Relaxed structures from a DFT study of the aqueous equilibrium [Sc(HO2)(H2O)5]²⁺ ⇌ [Sc(HO2)(OH)(H2O)4]⁺ + H⁺; ligand, in any protonation state: peroxide

They can include metastable forms and fragments. Learned potentials proposed many of the starting structures.

A dissolved species (13 H, 8 O and 1 Sc atoms, charge +2, singlet), relaxed in B3LYP-D4 in a continuum of water:
22
pbc="F F F"
Sc -0.113 -0.056 0.289
O -1.867 0.483 1.553
O -0.541 0.517 2.162
O -1.706 -0.433 -1.279
O 1.082 -0.557 -1.519
O 1.517 -1.36 1.183
O -0.561 1.97 -0.559
O 1.738 1.232 0.697
O -0.994 -2.081 0.647
H -2.108 1.425 1.457
H -1.547 -0.119 -2.184
H -2.607 -0.149 -1.056
H 2.049 -0.621 -1.462
H 0.886 -0.136 -2.371
H 2.369 -0.898 1.246
H 1.706 -2.227 0.791
H -1.215 2.111 -1.261
H 0.124 2.647 -0.671
H 1.61 2.004 1.271
H 2.26 1.546 -0.06
H -0.605 -2.778 1.197
H -1.478 -2.52 -0.071

A dissolved species (15 H, 9 O and 1 Sc atoms, charge +2, singlet), relaxed in B3LYP-D4 in a continuum of water:
25
pbc="F F F"
Sc 0.078 0.013 0.057
O -0.369 -1.825 -0.723
O -1.119 -1.815 -1.968
O 2.296 0.136 -0.222
O -0.028 2.242 -0.183
O -1.935 0.498 -0.919
O -1.499 -0.249 1.648
O 0.542 0.251 -2.188
O 1.011 -1.573 1.453
O 0.901 1.056 1.974
H -1.251 -2.762 -2.146
H 2.586 0.47 -1.086
H 2.824 0.595 0.45
H 0.763 2.779 -0.019
H -0.45 2.609 -0.976
H -2.184 -0.289 -1.444
H -2.686 0.686 -0.334
H -2.206 -0.889 1.466
H -1.21 -0.421 2.559
H 0.036 -0.453 -2.642
H 0.294 1.081 -2.621
H 0.388 -2.258 1.746
H 1.754 -2.055 1.055
H 0.357 1.749 2.381
H 1.105 0.425 2.682

A dissolved species (11 H, 7 O and 1 Sc atoms, charge +2, singlet), relaxed in B3LYP-D4 in a continuum of water:
19
pbc="F F F"
Sc 0.137 0.291 0.106
O 1.644 1.188 1.415
O 0.492 2.008 1.055
O 1.483 -1.411 0.233
O 1.231 0.925 -1.658
O -1.649 1.424 -0.438
O -0.939 -1.102 -1.276
O -0.951 -0.631 1.739
H -0.506 -1.365 -2.105
H -1.819 -0.303 2.025
H 1.503 0.313 -2.361
H -2.424 1.003 -0.843
H 2.219 -1.488 0.862
H 1.047 1.779 -2.084
H -1.969 2.19 0.067
H 1.269 -2.305 -0.078
H -0.947 -1.591 1.89
H 1.514 0.985 2.363
H -1.336 -1.909 -0.912

A dissolved species (15 H, 9 O and 1 Sc atoms, charge +2, singlet), relaxed in B3LYP-D4 in a continuum of water:
25
pbc="F F F"
Sc -0.078 0.02 -0.011
O -0.747 -1.895 -0.256
O 0.24 -2.877 -0.657
O -1.109 0.778 -1.862
O -0.913 2.186 0.376
O 1.101 -0.632 -1.863
O 1.679 1.418 -0.097
O 1.728 -1.199 0.779
O -2.252 -0.108 0.67
O -0.037 0.258 2.222
H -0.246 -3.716 -0.576
H -0.931 0.271 -2.671
H -2.064 0.945 -1.842
H -0.792 2.829 -0.34
H -0.624 2.637 1.185
H 1.077 -1.607 -1.907
H 2.038 -0.386 -1.925
H 1.647 2.26 0.384
H 2.551 1.032 0.085
H 1.81 -1.263 1.744
H 1.549 -2.111 0.469
H -2.759 -0.864 0.332
H -2.783 0.685 0.488
H 0.733 0.687 2.63
H -0.818 0.65 2.644

A dissolved species (13 H, 8 O and 1 Sc atoms, charge +2, singlet), relaxed in B3LYP-D4 in a continuum of water:
22
pbc="F F F"
Sc -0.071 0.142 0.109
O -1.946 1.637 -1.691
O -1.871 0.92 -0.438
O -1.485 -0.093 1.829
O -0.535 -1.235 -1.518
O 1.999 -0.29 -0.646
O 1.009 1.127 1.75
O 0.566 -1.794 1.09
O 0.513 1.972 -0.945
H -2.043 0.928 -2.353
H -1.587 -0.951 2.272
H -2.382 0.256 1.69
H 0.012 -2.005 -1.742
H -1.454 -1.465 -1.727
H 2.242 -0.092 -1.565
H 2.311 -1.193 -0.471
H 0.884 0.836 2.667
H 1.953 1.333 1.65
H 0.817 -1.767 2.028
H -0.025 -2.559 0.996
H -0.243 2.185 -1.542
H 1.336 2.108 -1.44

A dissolved species with 12 outer waters (35 H, 19 O and 1 Sc atoms, charge +2, singlet), relaxed in B3LYP-D4 in a continuum of water:
55
pbc="F F F"
Sc 0.693 0.742 -0.483
O 2.277 1.685 0.712
O 1.109 2.503 0.413
O 2.038 -0.984 -0.291
O 1.599 1.441 -2.318
O -1.136 1.89 -0.958
O -0.358 -0.784 -1.83
O -0.399 -0.089 1.195
H 0.081 -0.813 -2.715
H -1.381 0.106 1.209
H 1.549 0.803 -3.074
H -1.874 1.35 -1.328
H 2.599 -1.036 0.536
H 1.176 2.287 -2.625
H -1.55 2.369 -0.178
H 1.565 -1.851 -0.361
H -0.346 -1.051 1.432
H 2.152 1.428 1.672
H -0.251 -1.698 -1.464
O -0.662 -2.686 1.901
H -0.217 -3.036 2.688
H -1.627 -2.671 2.111
O 0.339 -3.07 -0.568
H -0.074 -3.128 0.328
H 0.465 -3.974 -0.892
O -3.055 0.168 1.147
H -3.291 -0.688 1.569
H -3.202 0.043 0.185
O 3.502 -1.568 -2.662
H 3.702 -2.516 -2.626
H 3.101 -1.358 -1.791
O -2.979 -0.005 -1.645
H -2.164 -0.497 -1.889
H -3.579 -0.058 -2.403
O -3.363 -2.356 2.329
H -3.657 -2.365 3.255
H -3.95 -2.982 1.875
O 1.322 -0.662 -3.979
H 1.301 -0.721 -4.946
H 2.148 -1.118 -3.671
O 3.448 -1.081 1.966
H 3.494 -1.968 2.353
H 2.855 -0.568 2.557
O -2.383 2.927 1.154
H -1.659 3.138 1.793
H -2.722 2.049 1.417
O 1.595 0.663 3.072
H 1.457 1.142 3.903
H 0.709 0.45 2.715
O 0.115 3.637 -2.776
H -0.53 3.174 -2.198
H -0.319 3.707 -3.64
O -0.127 3.546 2.597
H 0.052 2.983 3.365
H 0.41 3.153 1.864

A dissolved species with 12 outer waters (37 H, 20 O and 1 Sc atoms, charge +2, singlet), relaxed in B3LYP-D4 in a continuum of water:
58
pbc="F F F"
Sc 0.427 -0.502 0.395
O -0.725 -0.51 2.288
O 0.727 -0.422 2.416
O -1.541 -1.026 -0.574
O 0.881 -0.575 -1.745
O 2.382 -1.644 0.366
O -0.6 1.504 0.193
O 2.091 1.102 0.411
O 0.005 -2.758 0.711
H -1.051 0.362 2.68
H -1.739 -0.513 -1.385
H -2.346 -0.999 0.002
H 1.771 -0.405 -2.139
H 0.192 -0.261 -2.375
H 3.211 -1.165 0.143
H 2.369 -2.453 -0.193
H -1.562 1.554 0.429
H -0.507 1.978 -0.674
H 1.897 1.759 1.108
H 2.167 1.632 -0.421
H 0.346 -3.043 1.601
H -0.943 -2.959 0.702
O -3.15 1.704 1.077
H -3.502 0.779 1.068
H -3.818 2.26 0.648
O 4.573 -0.087 -0.262
H 5.458 -0.128 0.132
H 4.1 0.64 0.185
O -3.699 -0.95 1.069
H -3.528 -1.349 1.936
H -4.551 -1.341 0.748
O -0.293 2.758 -2.188
H 0.696 2.751 -2.232
H -0.571 3.681 -2.283
O 2.382 2.444 -1.979
H 3.02 3.173 -2.022
H 2.803 1.68 -2.441
O -6.048 -1.995 0.175
H -6.591 -1.341 -0.293
H -5.926 -2.714 -0.466
O 1.122 -2.987 3.149
H 0.541 -3.214 3.891
H 1.058 -2 3.053
O -1.352 0.384 -2.959
H -1.1 1.332 -2.857
H -1.656 0.269 -3.871
O -1.557 1.758 3.348
H -0.799 2.336 3.122
H -2.226 1.946 2.654
O 3.352 0.016 -2.714
H 3.766 -0.368 -3.501
H 3.981 -0.11 -1.967
O 1.821 -3.966 -1.035
H 0.987 -3.751 -0.566
H 1.639 -3.777 -1.968
O 0.689 2.973 2.108
H 0.162 2.615 1.355
H 0.768 3.925 1.945

A dissolved species with 12 outer waters (39 H, 21 O and 1 Sc atoms, charge +2, singlet), relaxed in B3LYP-D4 in a continuum of water:
61
pbc="F F F"
Sc 0.299 0.221 -0.378
O -0.585 -1.71 -0.59
O 0.26 -2.811 -1.011
O -0.836 0.981 -2.107
O -0.249 2.539 -0.002
O 1.483 -0.38 -2.255
O 2.17 1.451 -0.479
O 1.928 -1.328 0.358
O -1.883 0.218 0.356
O 0.498 0.546 1.783
H -0.175 -3.608 -0.59
H -0.359 1.254 -2.924
H -1.761 0.705 -2.356
H -0.359 2.899 -0.896
H 0.476 3.065 0.423
H 1.073 -1.068 -2.843
H 2.419 -0.623 -2.13
H 2.295 2.167 0.184
H 3.025 0.987 -0.605
H 1.852 -1.568 1.307
H 1.59 -2.125 -0.12
H -2.525 -0.125 -0.284
H -2.27 1.061 0.688
H 0.717 -0.237 2.343
H -0.119 1.096 2.326
O 1.228 3.548 3.797
H 1.824 3.029 4.357
H 0.391 3.027 3.759
O -2.917 -2.325 -1.761
H -3.52 -2.612 -1.059
H -2.059 -2.118 -1.3
O -1.064 2.049 3.437
H -1.503 1.563 4.152
H -1.779 2.371 2.84
O -2.606 2.689 1.309
H -3.324 3.279 1.035
H -1.811 2.931 0.779
O 0.92 1.626 -4.123
H 1.433 1.009 -3.56
H 1.311 2.498 -3.963
O -3.284 0.159 -2.782
H -4.004 0.62 -2.326
H -3.283 -0.763 -2.416
O -1.283 -2.665 1.872
H -1.113 -2.187 1.017
H -2.103 -2.289 2.227
O -1.007 -4.838 0.213
H -0.423 -5.531 0.558
H -1.223 -4.269 0.986
O 1.929 3.59 1.195
H 2.27 4.469 0.973
H 1.745 3.596 2.174
O 0.183 -2.272 -3.663
H 0.127 -2.727 -2.79
H 0.724 -2.85 -4.221
O 1.076 -1.83 2.917
H 0.199 -2.248 2.727
H 1.329 -2.07 3.82
O 4.063 -0.448 -1.053
H 3.585 -0.968 -0.37
H 5.005 -0.647 -0.955

A dissolved species (10 H, 7 O and 1 Sc atoms, charge +1, singlet), relaxed in B3LYP-D4 in a continuum of water:
18
pbc="F F F"
Sc 0.551 -0.057 -0.285
O 1.844 0.306 -1.729
O 2.48 -0.372 -0.576
O -0.158 -2.017 -1.042
O 1.015 -1.084 1.644
O -0.832 0.937 -1.744
O 0.737 1.878 0.777
O -1.487 -0.141 0.833
H -0.841 -2.049 -1.731
H -0.381 -2.72 -0.41
H 1.919 -1.133 1.991
H 0.423 -1.024 2.411
H -1.662 1.355 -1.467
H -0.473 1.486 -2.459
H 0.751 1.891 1.748
H 0.192 2.635 0.506
H -1.856 0.698 1.154
H -2.219 -0.59 0.38

A dissolved species (10 H, 7 O and 1 Sc atoms, charge +1, singlet), relaxed in B3LYP-D4 in a continuum of water:
18
pbc="F F F"
Sc 0.274 0.435 0.299
O 0.809 2.265 -0.837
O 1.919 1.455 -0.331
O 1.888 -0.988 0.889
O 0.229 -0.722 -1.651
O -0.886 -1.361 1.063
O -1.762 1.011 -0.422
O 0.019 1.267 2.051
H -2.475 0.352 -0.422
H -0.607 -1.05 -2.017
H 2.716 -1.019 0.383
H -1.558 -1.195 1.744
H -0.779 1.218 2.594
H 0.825 2.12 -1.802
H 1.656 -1.909 1.09
H 0.883 -1.423 -1.804
H -1.299 -1.963 0.423
H -1.853 1.506 -1.252

A dissolved species (12 H, 8 O and 1 Sc atoms, charge +1, singlet), relaxed in B3LYP-D4 in a continuum of water:
21
pbc="F F F"
Sc 0.137 0.175 -0.139
O -0.975 2.808 -0.665
O 0.288 2.225 -0.227
O -0.824 0.449 -1.868
O -1.582 0.868 1.147
O 0.687 -0.699 1.877
O 2.35 0.67 0.256
O -1.189 -1.711 -0.05
O 1.421 -1.316 -1.245
H -1.427 -0.19 -2.272
H -1.225 2.165 -1.377
H -1.817 1.734 0.752
H -2.394 0.338 1.145
H 0.033 -1.143 2.439
H 1.51 -1.203 1.972
H 2.814 1.036 -0.515
H 2.483 1.323 0.962
H -2.03 -1.666 -0.531
H -1.405 -2.102 0.811
H 2.19 -1.705 -0.8
H 0.956 -2.054 -1.671

A dissolved species (14 H, 9 O and 1 Sc atoms, charge +1, singlet), relaxed in B3LYP-D4 in a continuum of water:
24
pbc="F F F"
Sc -0.02 -0.027 0.047
O -0.829 -0.726 1.819
O -0.75 0.28 2.871
O -0.329 -0.202 -2.218
O -0.873 -2.19 -0.306
O -0.623 1.811 0.678
O 1.71 -1.411 -0.564
O 1.681 0.225 1.634
O 1.647 1.344 -0.891
O -2.356 0.246 -0.534
H -1.223 0.08 -2.472
H 0.283 0.247 -2.82
H -1.498 -2.459 0.386
H -1.34 -2.324 -1.146
H 0.043 2.504 0.792
H -0.848 1.108 2.329
H 2.453 -1.391 0.06
H 1.42 -2.337 -0.599
H 1.176 0.35 2.463
H 2.198 1.037 1.513
H 2.219 0.945 -1.566
H 1.318 2.167 -1.286
H -2.948 -0.38 -0.088
H -2.513 1.103 -0.102

A dissolved species with 12 outer waters (34 H, 19 O and 1 Sc atoms, charge +1, singlet), relaxed in B3LYP-D4 in a continuum of water:
54
pbc="F F F"
Sc -0.424 0.447 0.655
O 0.436 2.312 -0.234
O 1.38 1.426 0.432
O 0.911 -0.904 1.785
O 0.097 -0.736 -1.217
O -1.713 -1.342 1.067
O -2.146 1.091 -0.506
O -1.09 1.372 2.297
H -2.923 0.509 -0.688
H -0.654 -1.309 -1.5
H 1.896 -0.787 1.801
H -2.622 -1.154 1.414
H -0.554 1.412 3.101
H 0.605 2.144 -1.212
H 0.735 -1.856 1.787
H 0.895 -1.324 -1.168
H -1.859 -1.876 0.255
H -2.047 1.69 -1.292
O 2.357 -2.215 -1.129
H 2.54 -2.829 -1.855
H 2.661 -2.663 -0.299
O 2.681 2.048 2.723
H 2.064 1.997 3.469
H 2.111 1.964 1.917
O 3.492 0.309 -0.842
H 3.156 -0.59 -1.059
H 2.694 0.781 -0.492
O -3.669 1.728 2.696
H -2.671 1.633 2.598
H -3.821 1.908 3.635
O -2.171 -2.242 -1.521
H -2.354 -3.112 -1.905
H -3.028 -1.756 -1.491
O -4.257 -0.721 1.806
H -4.759 -1.255 2.439
H -4.144 0.183 2.216
O -4.265 -0.593 -0.904
H -4.471 -0.69 0.058
H -5.071 -0.268 -1.331
O 3.602 -0.448 1.889
H 3.431 0.405 2.353
H 3.767 -0.181 0.957
O -1.779 2.69 -2.656
H -0.892 2.351 -2.91
H -2.36 2.475 -3.401
O 0.705 1.526 -2.749
H 0.54 0.615 -2.419
H 1.646 1.544 -3.057
O 3.38 1.548 -3.289
H 3.557 1.073 -2.439
H 3.683 0.946 -3.986
O 3.214 -3.195 1.275
H 3.485 -2.343 1.672
H 4.02 -3.734 1.253

A dissolved species with 12 outer waters (36 H, 20 O and 1 Sc atoms, charge +1, singlet), relaxed in B3LYP-D4 in a continuum of water:
57
pbc="F F F"
Sc 0.093 -1.28 0.789
O 0.741 -3.369 0.307
O -0.15 -2.705 -0.643
O 0.037 0.797 1.599
O 2.033 -0.568 -0.137
O -1.027 -0.171 -0.777
O 1.463 -1.606 2.535
O -1.475 -1.718 1.993
O 1.031 0.972 -2.066
H 1.627 -3.364 -0.165
H 0.168 1.552 0.971
H 0.552 1.036 2.402
H 1.832 0.062 -0.877
H 2.604 -0.1 0.516
H -1.721 0.495 -0.488
H -0.368 0.316 -1.339
H 0.968 -1.439 3.374
H 2.247 -1.013 2.535
H -1.936 -2.563 1.887
H 1.043 0.771 -3.033
H 0.936 1.926 -1.905
O -1.768 -0.36 -4.991
H -2.078 -0.795 -4.155
H -2.209 0.503 -5.005
O -3.308 0.201 2.414
H -2.625 -0.515 2.281
H -2.988 0.715 3.171
O 1.61 1.682 3.705
H 1.562 2.638 3.865
H 1.551 1.272 4.583
O -0.453 -1.334 4.46
H -0.648 -0.423 4.725
H -0.968 -1.474 3.619
O 0.418 2.924 -0.096
H 1.092 3.53 0.248
H -0.426 3.431 -0.063
O 1.079 -2.716 -3.13
H 0.553 -2.636 -2.3
H 1.044 -1.837 -3.562
O -2.442 -1.623 -2.669
H -1.948 -1.149 -1.958
H -3.375 -1.543 -2.422
O 2.988 -2.995 -1.118
H 2.908 -2.07 -0.798
H 2.507 -2.964 -1.977
O -2.984 1.43 -0.013
H -2.714 2.369 0.074
H -3.137 1.097 0.906
O 0.882 -0.197 -4.474
H 1.394 -0.045 -5.282
H -0.074 -0.208 -4.749
O 3.367 0.342 2.072
H 2.913 0.975 2.673
H 4.309 0.372 2.294
O -2.079 4.1 0.047
H -2.386 4.647 -0.694
H -2.266 4.626 0.842
